Relaxed structures: R3m NiS(10-11) on P42/mnm CoF2(101)

2 cells of NiS(10-11) on 2 of CoF2(101), with [10-1-2] along [10-1]; the film is strained by −2.2% and −4.0% in the plane and +3.2% along its normal. The learned potential PET-MAD placed the film on the substrate, for up to three pairs of terminations. DFT then relaxed up to 6 Å on each side of the interface, with the rest of the substrate held and the rest of the film rigid, and the same atoms of each slab alone.

The interface (28 Co, 56 F, 24 Ni and 24 S atoms), relaxed in r2SCAN+rVV10:
132
Lattice="0 5.6176 0 -9.2633 0 0 0 0 43.2" pbc="T T F"
F -8.35 1.052 6.795
F -3.719 1.052 6.795
F -7.863 3.862 6.791
F -3.231 3.862 6.791
Co -7.091 2.292 7.589
Co -2.46 2.292 7.589
Co -9.122 5.099 7.59
Co -4.491 5.099 7.59
F -6.037 0.613 8.274
F -1.406 0.613 8.274
F -5.542 3.42 8.274
F -0.91 3.42 8.274
F -7.849 2.135 9.443
F -3.217 2.135 9.443
F -8.362 4.946 9.441
F -3.731 4.946 9.441
Co -6.913 0.492 10.15
Co -2.282 0.492 10.15
Co -4.665 3.301 10.15
Co -0.033 3.301 10.15
F -5.532 1.67 10.951
F -0.901 1.67 10.951
F -6.042 4.478 10.952
F -1.411 4.478 10.952
F -7.858 0.419 11.986
F -3.226 0.419 11.986
F -8.353 3.228 11.986
F -3.721 3.228 11.986
Co -4.632 1.578 12.781
Co 0 1.578 12.781
Co -6.947 4.387 12.781
Co -2.316 4.387 12.781
F -6.037 2.737 13.576
F -1.405 2.737 13.576
F -5.542 5.546 13.576
F -0.91 5.546 13.576
F -8.353 1.429 14.607
F -3.721 1.429 14.607
F -7.858 4.238 14.607
F -3.226 4.238 14.607
Co -6.947 2.588 15.402
Co -2.316 2.588 15.402
Co -4.632 5.397 15.402
Co 0 5.397 15.402
F -6.037 0.938 16.197
F -1.405 0.938 16.197
F -5.542 3.747 16.197
F -0.91 3.747 16.197
F -7.858 2.439 17.228
F -3.226 2.439 17.228
F -8.353 5.248 17.228
F -3.721 5.248 17.228
Co -6.947 0.789 18.023
Co -2.316 0.789 18.023
Co -4.632 3.598 18.023
Co 0 3.598 18.023
F -5.542 1.948 18.818
F -0.91 1.948 18.818
F -6.037 4.757 18.818
F -1.405 4.757 18.818
F -7.841 0.666 19.853
F -3.241 0.684 19.851
F -8.337 3.492 19.85
F -3.738 3.474 19.853
Co -9.247 1.854 20.635
Co -2.331 4.663 20.636
Co -4.636 1.843 20.68
Co -6.942 4.652 20.68
F -0.896 0.212 21.401
F -1.418 3.021 21.401
F -5.54 0.198 21.49
F -6.038 3.006 21.488
F -8.284 1.721 22.418
F -3.291 4.532 22.419
F -3.758 1.752 22.557
F -7.819 4.561 22.557
Co -4.68 0.062 23.35
Co -0.027 0.142 23.251
Co -6.895 2.871 23.349
Co -2.285 2.951 23.251
F -1.236 1.504 23.964
F -1.075 4.312 23.965
F -6.36 0.94 24.102
F -5.214 3.748 24.1
S -3.57 0.149 25.336
S -8.005 2.958 25.336
Ni -7.841 0.84 25.659
Ni -3.733 3.648 25.659
Ni -2.27 1.504 26.461
Ni -0.042 4.313 26.461
Ni -4.657 1.381 26.745
Ni -6.917 4.19 26.744
S -0.276 0.771 26.92
S -2.035 3.579 26.921
S -6.525 0.554 27.397
S -5.05 3.363 27.397
S -3.28 0.845 28.418
S -8.295 3.654 28.418
Ni -8.16 1.462 28.688
Ni -3.415 4.27 28.688
Ni -4.653 2.295 29.552
Ni -6.922 5.104 29.551
Ni -2.25 2.253 29.73
Ni -0.062 5.062 29.731
S -6.594 1.515 30.309
S -0.359 1.479 30.334
S -4.982 4.323 30.31
S -1.953 4.288 30.334
S -3.471 1.7 31.465
S -8.102 4.508 31.465
Ni -8.104 2.361 31.792
Ni -3.472 5.17 31.792
Ni -6.892 0.401 32.687
Ni -0.053 0.4 32.683
Ni -4.685 3.209 32.683
Ni -2.26 3.21 32.687
S -6.609 2.457 33.415
S -0.335 2.458 33.413
S -4.966 5.267 33.413
S -1.978 5.266 33.415
S -3.473 2.646 34.56
S -8.105 5.455 34.56
Ni -3.472 0.505 34.962
Ni -8.104 3.314 34.962
Ni -6.738 1.319 35.429
Ni -0.21 1.319 35.423
Ni -4.842 4.128 35.423
Ni -2.107 4.127 35.429
S -5.134 0.341 36.449
S -0.503 3.15 36.449
S -1.81 0.341 36.45
S -6.442 3.15 36.45

The strained slab of R3m NiS(10-11) alone (24 Ni and 24 S atoms), relaxed in r2SCAN+rVV10:
48
Lattice="0 5.6176 0 -9.2633 0 0 0 0 25.6" pbc="T T F"
S -3.473 0.19 7.193
S -8.104 2.998 7.193
Ni -8.104 0.959 7.768
Ni -3.473 3.768 7.768
Ni -4.651 1.424 8.559
Ni -2.295 1.424 8.559
Ni -6.927 4.232 8.559
Ni -0.019 4.233 8.559
S -6.542 0.642 9.119
S -0.403 0.642 9.119
S -5.035 3.451 9.119
S -1.911 3.451 9.119
S -3.473 0.852 10.368
S -8.105 3.661 10.368
Ni -8.105 1.473 10.628
Ni -3.473 4.282 10.628
Ni -4.676 2.288 11.555
Ni -2.271 2.289 11.555
Ni -6.902 5.097 11.555
Ni -0.044 5.097 11.555
S -6.582 1.513 12.244
S -0.365 1.513 12.244
S -4.997 4.322 12.244
S -1.95 4.322 12.244
S -3.473 1.749 13.368
S -8.105 4.558 13.368
Ni -8.106 2.41 13.695
Ni -3.474 5.219 13.695
Ni -0.056 0.45 14.586
Ni -6.894 0.45 14.59
Ni -4.687 3.258 14.586
Ni -2.263 3.259 14.59
S -6.612 2.506 15.318
S -0.337 2.507 15.316
S -4.969 5.316 15.316
S -1.98 5.315 15.318
S -3.475 2.695 16.463
S -8.107 5.504 16.463
Ni -3.475 0.555 16.865
Ni -8.106 3.364 16.865
Ni -6.74 1.368 17.332
Ni -0.213 1.368 17.326
Ni -4.844 4.177 17.326
Ni -2.109 4.177 17.332
S -5.137 0.39 18.352
S -1.813 0.391 18.353
S -6.444 3.199 18.353
S -0.505 3.199 18.352
